Relaxed structures: amorphous Sb35Ge8Se57

A learned potential made each cell by melting and quenching, and DFT then relaxed it at 0 K.

A cell of the glass, with its volume free (Ge8Sb34Se56), relaxed in r2SCAN+rVV10:
98
Lattice="14.2929 0 0 0 14.2929 0 0 0 14.2929" pbc="T T T"
Ge 4.261 13.33 0.049
Se 11.447 4.182 0.413
Se 12.55 0.368 0.465
Sb 2.129 10.674 0.52
Se 4.817 11.125 0.608
Se 13.196 10.692 0.677
Se 3.997 4.778 0.796
Se 8.819 1.424 0.903
Ge 13.465 8.316 0.927
Se 7.971 5.821 0.952
Ge 5.649 6.449 1.063
Se 1.413 7.593 1.312
Se 4.883 0.86 1.44
Sb 10.084 11.644 1.877
Se 11.751 7.388 2.266
Sb 0.827 0.669 2.562
Sb 7.506 12.799 2.718
Sb 7.636 8.805 2.778
Sb 11.414 14.103 2.751
Se 5.322 7.582 3.112
Ge 8.293 5.126 3.22
Se 13.665 12.988 3.408
Se 10.115 3.617 3.525
Sb 0.641 4.373 3.471
Se 3.029 3.438 3.678
Ge 2.038 8.185 3.811
Se 0.076 9.632 4.016
Se 3.436 10.319 3.992
Se 6.585 3.683 4.069
Se 2.856 13.95 4.069
Se 13.86 2.19 4.41
Se 7.125 10.787 4.375
Se 8.759 7.107 4.485
Se 11.2 10.778 4.595
Ge 8.467 2.348 4.729
Sb 12.273 8.312 4.653
Se 8.509 14.232 4.756
Sb 1.897 11.797 5.407
Se 0.743 6.054 5.551
Sb 2.55 1.85 5.823
Se 11.797 4.946 5.951
Sb 3.624 5.846 6.245
Sb 5.509 13.274 6.192
Se 5.106 1.579 6.441
Sb 10.078 11.002 6.938
Se 8.863 2.374 7.054
Se 13.529 13.145 7.072
Sb 11.941 0.991 7.185
Sb 9.561 5.003 7.267
Se 6.89 9.083 7.523
Se 3.526 12.217 7.453
Sb 10.294 8.239 7.554
Sb 2.877 8.303 7.643
Se 5.921 5.436 7.723
Sb 13.497 5.629 7.827
Se 2.503 4.113 7.873
Se 12.917 8.199 7.974
Se 6.996 13.165 8.354
Sb 1.38 0.389 8.534
Se 13.689 2.118 8.822
Se 10.448 14.013 8.83
Se 0.86 10.78 8.908
Ge 6.747 10.903 9.024
Sb 12.188 11.979 9.007
Sb 4.753 3.543 9.139
Sb 5.232 7.883 9.253
Se 11.105 4.85 9.369
Se 1.805 7.097 9.732
Se 7.897 3.273 10
Se 8.958 10.783 10.314
Sb 10.062 8.331 10.403
Se 5.06 10.424 10.508
Se 2.479 1.824 10.633
Se 7.979 6.861 10.747
Sb 1.493 12.671 10.662
Sb 0.355 9.031 10.787
Sb 8.37 1.05 11.335
Se 13.976 4.699 11.4
Se 5.092 4.881 11.444
Se 13.417 13.143 11.415
Sb 9.465 4.765 11.493
Se 10.851 1.786 11.749
Sb 0.191 2.144 11.811
Se 2.384 9.746 12.341
Se 5.186 13.971 12.264
Sb 11.721 10.222 12.822
Sb 3.311 6.145 12.859
Sb 8.028 10.936 12.885
Se 12.695 7.608 13.08
Sb 4.779 2.098 13.396
Sb 7.596 2.864 13.392
Se 5.196 7.864 13.525
Se 9.979 12.556 13.52
Se 9.511 8.976 13.672
Sb 13.893 4.934 13.979
Ge 10.904 1.965 14.13
Se 1.259 2.922 14.168
Se 1.865 13.272 14.236

A cell of the glass, with its volume free (Ge8Sb34Se56), relaxed in r2SCAN+rVV10:
98
Lattice="14.382 0 0 0 14.382 0 0 0 14.382" pbc="T T T"
Ge 14.19 1.477 0.115
Se 8.623 14.108 0.102
Sb 2.496 8.712 0.428
Se 1.268 5.807 0.683
Sb 0.638 12.349 1.002
Se 0.168 9.723 1.216
Se 4.207 3.482 1.734
Sb 6.025 8.417 1.669
Se 5.229 14.112 1.726
Ge 4.27 11.939 1.806
Sb 10.518 2.122 2.026
Se 8.039 2.946 2.137
Se 11.383 4.646 2.183
Se 8.571 8.78 2.186
Sb 2.873 0.864 2.377
Se 14.136 1.973 2.407
Sb 8.757 5.446 2.373
Sb 13.002 13.898 2.859
Sb 8.519 11.319 3.046
Se 11.165 11.334 3.015
Se 2.286 12.479 3.06
Sb 3.48 5.55 3.199
Sb 12.674 7.75 3.2
Se 5.352 10.4 3.293
Se 5.95 6.53 3.493
Se 0 5.944 4.041
Sb 13.934 10.141 4.35
Se 10.975 1.509 4.476
Se 7.425 0.122 4.795
Sb 5.532 2.349 4.854
Sb 11.541 4.466 4.887
Se 10.87 7.159 4.922
Se 14.288 13.604 5.123
Se 3.652 4.268 5.4
Se 1.632 9.021 5.43
Ge 10.725 12.243 5.404
Se 3.684 0.66 5.597
Se 8.95 4.112 5.619
Se 8.631 10.885 5.572
Se 14.276 3.108 5.919
Sb 5.314 12.972 5.872
Sb 0.108 7.167 6.368
Se 12.577 10.764 6.591
Sb 13.104 0.913 6.726
Se 5.412 9.183 6.704
Sb 8.205 0.7 7.219
Se 2.957 12.012 7.285
Se 8.504 7.521 7.448
Sb 6.533 3.042 7.487
Ge 9.403 5.334 7.605
Sb 1.716 3.572 7.744
Sb 5.997 6.852 7.669
Se 2.038 6.197 7.753
Se 11.773 5.362 8.031
Sb 11.809 8.772 8.145
Se 6.347 13.498 8.201
Sb 3.409 9.686 8.282
Se 0.599 0.368 8.502
Se 10.581 12.874 8.718
Sb 0.193 12.023 9.091
Sb 4.459 2.037 9.228
Se 7.925 10.622 9.396
Se 8.784 4.071 9.526
Ge 10.305 10.61 9.486
Se 14.02 9.012 9.611
Se 11.736 1.867 9.95
Se 0.365 4.181 9.934
Sb 3.721 12.978 10.141
Se 5.707 7.472 10.235
Se 4.102 4.383 10.313
Sb 11.277 4.391 10.398
Se 4.693 10.619 10.372
Sb 12.343 13.053 10.659
Se 8.15 1.015 10.757
Ge 7.661 8.743 10.8
Sb 14.169 1.871 10.937
Se 9.669 7.528 11.035
Ge 5.852 1.215 11.387
Se 1.419 12.359 11.363
Se 11.22 10.897 11.748
Sb 6.198 4.897 11.863
Sb 8.686 13.156 12.06
Se 1.958 8.363 12.266
Sb 13.836 9.458 12.254
Se 5.175 13.533 12.306
Ge 0.586 6.048 12.65
Sb 10.48 0.837 12.988
Se 12.783 7.227 13.001
Se 7.366 9.494 13.042
Se 13.441 3.294 13.216
Se 5.814 2.661 13.263
Se 4.667 6.214 13.534
Sb 9.571 8.186 13.652
Sb 3.035 4.216 13.855
Se 12.708 14.009 13.943
Se 8.65 5.784 14.131
Se 3.742 11.015 14.09
Se 2.048 0.675 14.172

A cell of the glass, with its volume free (Ge8Sb36Se58), relaxed in r2SCAN+rVV10:
102
Lattice="14.6652 0 0 0 14.6652 0 0 0 14.6652" pbc="T T T"
Se 9.563 2.765 0.097
Se 13.2 7.316 0.115
Se 12.764 10.911 0.475
Se 5.224 11.778 0.476
Sb 12.745 0.335 0.614
Ge 7.392 10.751 0.565
Se 5.396 1.189 0.779
Se 2.443 3.811 0.767
Se 9.134 12.357 0.76
Se 1.681 8.93 1.245
Sb 2.83 1.299 1.377
Sb 14.575 4.1 1.377
Sb 4.22 8.873 1.846
Se 1.185 12.671 1.766
Se 7.616 5.882 2.048
Sb 5.819 13.76 2.204
Se 14.243 1.666 2.317
Se 11.348 5.152 2.288
Sb 9.413 7.799 2.357
Sb 13.297 12.745 2.38
Sb 9.1 3.767 2.473
Se 7.388 9.516 2.617
Ge 1.557 10.612 2.905
Se 10.508 14.602 2.917
Sb 9.048 12.436 3.352
Se 3.982 6.815 3.581
Se 10.881 10.534 3.826
Se 3.23 1.716 3.925
Se 3.754 10.626 3.889
Sb 3.433 13.739 4.007
Se 14.339 6.678 4.345
Se 7.502 1.06 4.53
Sb 1.118 4.491 4.561
Se 14.61 10.319 4.618
Sb 6.493 3.546 5.01
Se 13.759 14.19 5.124
Sb 11.435 0.68 5.248
Sb 5.564 8.046 5.19
Se 9.459 7.337 5.294
Sb 1.33 8.232 5.63
Ge 9.718 9.695 5.765
Se 8.865 3.845 6.042
Se 5.015 13.248 6.022
Se 7.669 10.805 6.175
Se 2.704 5.349 6.405
Se 10.304 13.305 6.422
Ge 6.309 0.475 6.472
Se 12.287 4.463 6.541
Sb 14.395 2.9 6.59
Sb 12.711 12.211 6.624
Se 5.938 5.97 6.8
Sb 12.475 7.567 6.945
Se 5.28 2.519 7.092
Sb 8.494 6.026 7.47
Se 11.089 9.876 7.71
Se 0.084 8.34 7.923
Sb 4.348 8.679 7.914
Se 3.2 11.04 7.89
Se 1.891 0.462 8.152
Sb 7.278 9.195 8.222
Se 7.462 14.233 8.333
Sb 1.013 4.659 8.432
Ge 11.874 4.43 8.906
Se 12.343 0.253 9.173
Se 11.372 6.733 9.191
Sb 2.903 2.679 9.349
Se 14.508 11.957 9.437
Sb 10.478 13.126 9.519
Se 9.897 3.297 9.597
Sb 4.802 13.483 9.656
Se 7.91 10.922 10.013
Ge 2.008 11.11 9.96
Ge 7.416 1.412 10.061
Se 3.918 5.555 10.141
Se 13.581 3.507 10.213
Sb 0.581 14.399 10.217
Sb 6.46 4.745 10.319
Se 7.521 7.093 10.879
Sb 11.388 1.781 11.118
Sb 4.682 8.875 11.19
Se 5.434 0.693 11.332
Se 13.53 8.911 11.325
Se 2.078 9.177 11.28
Se 9.227 14.66 11.334
Sb 11.018 9.396 11.433
Se 2.737 12.951 11.361
Sb 5.926 11.589 11.586
Se 1.829 2.508 11.742
Se 11.422 11.939 11.984
Sb 13.602 6.387 12.371
Sb 3.224 4.638 12.553
Se 6.522 4.016 12.763
Sb 13.952 11.672 12.966
Se 10.204 6.126 13.166
Se 1.388 6.436 13.181
Se 7.982 9.491 13.37
Se 14.422 14.239 13.418
Sb 7.077 6.655 13.461
Se 4.588 7.628 13.524
Se 13.225 3.575 13.818
Sb 10.893 8.508 14.305
Ge 11.158 4.517 14.644

A cell of the glass, with its volume free (Ge8Sb34Se56), relaxed in r2SCAN+rVV10:
98
Lattice="14.431 0 0 0 14.431 0 0 0 14.431" pbc="T T T"
Sb 1.187 10.545 0.098
Se 4.901 4.808 0.262
Sb 11.725 9.495 0.436
Se 8.173 11.813 0.42
Se 12.955 7.188 0.51
Se 8.786 4.824 0.738
Ge 3.952 8.544 0.697
Se 12.119 12.925 1.068
Sb 9.706 13.848 1.143
Se 3.641 10.797 1.265
Ge 6.72 4.068 1.619
Se 6.45 1.699 1.72
Se 2.522 1.668 1.876
Sb 2.099 5.622 2.014
Se 12.413 3.083 2.076
Se 8.948 8.381 2.374
Sb 0.31 0.377 2.521
Se 3.982 7.387 2.818
Sb 13.951 6.781 2.957
Sb 9.162 5.871 3.184
Ge 6.864 12.8 3.402
Se 0.403 9.141 3.495
Sb 4.521 1.454 3.574
Se 10.203 11.667 3.634
Se 0.816 12.494 3.574
Se 4.445 13.333 3.665
Sb 10.511 2.802 3.799
Se 6.764 5.069 3.769
Se 11.499 0.43 4.247
Ge 8.753 9.855 4.245
Sb 2.942 9.481 4.277
Se 2.695 4.434 4.404
Se 6.502 10.481 4.494
Se 0.623 1.572 4.953
Se 12.188 4.219 5.182
Se 7.578 14.275 5.313
Sb 9.887 13.312 5.664
Sb 1.643 6.292 5.797
Sb 1.274 13.228 6.03
Se 3.623 7.87 6.24
Se 9.746 9.262 6.325
Se 8.781 5.874 6.385
Sb 13.243 10.028 6.432
Sb 13.151 1.366 6.744
Se 5.93 2.985 6.721
Se 1.385 10.58 6.684
Se 13.279 13.174 6.943
Se 13.27 7.482 7.114
Ge 11.047 4.962 7.223
Sb 2.374 2.828 7.377
Sb 4.775 11.607 7.408
Se 9.783 2.701 7.619
Ge 7.776 4.092 7.614
Sb 7.502 8.935 7.63
Se 1.873 5.276 8.219
Se 7.235 11.45 8.285
Se 4.431 14.028 8.327
Se 0.475 1.769 8.736
Sb 4.752 5.591 8.994
Se 12.615 10.493 8.974
Sb 4.712 2.716 9.125
Ge 12.415 8.112 9.292
Sb 10.022 12.836 9.354
Se 4.253 10.12 9.481
Se 8.029 0.237 9.604
Sb 10.127 6.571 9.584
Se 11.768 0.362 9.762
Se 7.412 4.819 9.811
Se 1.182 12.691 9.856
Se 8.613 8.708 9.981
Sb 1.645 10.157 9.967
Sb 9.832 2.023 10.256
Ge 3.344 13.524 10.431
Sb 13.355 5.047 10.878
Se 14.051 7.522 10.959
Se 2.605 1.12 11.367
Sb 3.601 6.65 11.48
Se 2.506 4.301 11.812
Se 10.908 5.408 11.813
Sb 5.063 12.171 11.941
Se 10.243 12.352 11.867
Se 6.321 2.278 12.166
Se 2.696 10.272 12.386
Sb 7.128 14.24 12.364
Sb 8.512 10.556 12.574
Se 13.194 10.462 12.795
Sb 6.129 6.202 12.892
Sb 13.201 13.085 13.133
Se 13.93 2.151 13.242
Se 10.021 8.526 13.184
Sb 0.371 4.638 13.346
Sb 4.114 1.706 13.425
Se 9.912 1.163 13.52
Sb 11.591 3.105 14.041
Se 6.092 8.484 14.115
Se 4.884 13.686 14.102
Se 2.073 7.475 14.19
Se 1.102 13.198 14.302

A cell of the glass, with its volume free (Ge8Sb36Se58), relaxed in r2SCAN+rVV10:
102
Lattice="14.5514 0 0 0 14.5514 0 0 0 14.5514" pbc="T T T"
Sb 12.076 1.028 0.113
Se 9.53 8.481 0.131
Se 0.225 0.137 0.201
Se 9.183 0.788 0.325
Se 9.101 4.868 0.51
Sb 7.409 6.966 0.627
Se 12.506 5.501 0.67
Se 14.495 9.451 0.731
Se 6.293 10.03 0.665
Sb 7.368 2.886 0.791
Sb 3.8 7.824 0.863
Se 5.002 4.361 1.169
Sb 12.507 10.808 1.634
Se 6.097 13.921 1.728
Se 2.829 11.619 1.875
Sb 12.771 3.264 1.975
Se 1.813 6.739 2.207
Se 9.42 11.698 2.344
Se 11.755 14.433 2.474
Sb 13.922 12.993 2.95
Se 3.034 0.934 2.965
Sb 10.149 2.856 3.224
Sb 4.217 13.22 3.443
Sb 7.991 13.617 3.498
Sb 7.947 9.88 3.556
Se 7.672 6.449 3.706
Sb 5.31 5.406 3.807
Sb 11.671 8.374 3.892
Se 0.98 10.238 4.039
Ge 2.206 8.181 4.065
Se 6.161 2.945 4.225
Se 4.493 8.648 4.232
Se 14.4 1.533 4.423
Se 13.329 5.197 4.581
Se 6.789 11.792 4.938
Se 12.58 12.036 5.036
Ge 2.048 0.93 5.105
Sb 9.14 4.696 5.162
Ge 11.336 6.255 5.452
Sb 9.926 9.856 5.636
Se 10.954 2.262 5.673
Sb 13.614 9.633 5.684
Se 1.863 13.248 5.869
Se 1.33 7.204 6.078
Sb 13.372 3.187 6.172
Se 5.889 0.061 6.285
Se 2.801 2.672 6.529
Sb 5.436 2.583 6.672
Se 5.099 5.924 6.85
Se 8.596 7.917 6.763
Sb 5.321 8.617 6.978
Se 10.435 13.301 7.23
Sb 12.926 14.235 7.186
Ge 2.662 8.617 7.569
Se 11.716 6.107 7.871
Se 1.252 10.469 8.091
Se 5.022 11.325 8.506
Sb 2.511 12.718 8.492
Sb 2.332 5.128 8.626
Sb 6.58 13.936 8.756
Se 12.075 1.604 8.956
Ge 10.206 0.201 9.091
Se 8.219 1.485 9.141
Sb 9.821 7.503 9.083
Ge 5.864 5.704 9.152
Se 11.254 9.76 9.166
Se 14.033 12.881 9.188
Se 7.989 4.707 9.317
Sb 9.243 11.325 9.443
Se 4.473 0.713 9.616
Se 5.983 8.006 9.58
Se 2.283 7.51 9.663
Se 0.11 4.372 9.833
Sb 13.749 6.819 10.065
Se 4.283 4.28 10.205
Se 10.403 13.18 10.949
Sb 5.318 10.685 11.047
Se 1.117 1.211 11.101
Se 11.566 6.185 11.414
Se 8.038 9.969 11.404
Se 14.225 10.008 11.384
Sb 13.525 14.245 11.363
Se 2.738 12.28 11.452
Ge 4.21 14.119 11.694
Se 10.478 2.805 11.853
Se 6.356 13.058 11.913
Sb 8.756 4.816 11.993
Sb 8.638 1.016 12.296
Se 0.318 6.792 12.629
Se 6.792 3 12.7
Se 6.366 6.762 12.738
Sb 13.534 4.535 13.046
Sb 14.514 12.051 13.062
Sb 13.045 8.675 13.249
Ge 1.558 1.55 13.406
Se 2.927 9.356 13.499
Se 3.877 0.898 13.644
Sb 4.117 5.623 13.582
Se 11.955 11.894 13.872
Sb 8.511 10.831 14.124
Se 1.344 3.727 14.277
Sb 4.236 11.488 14.302
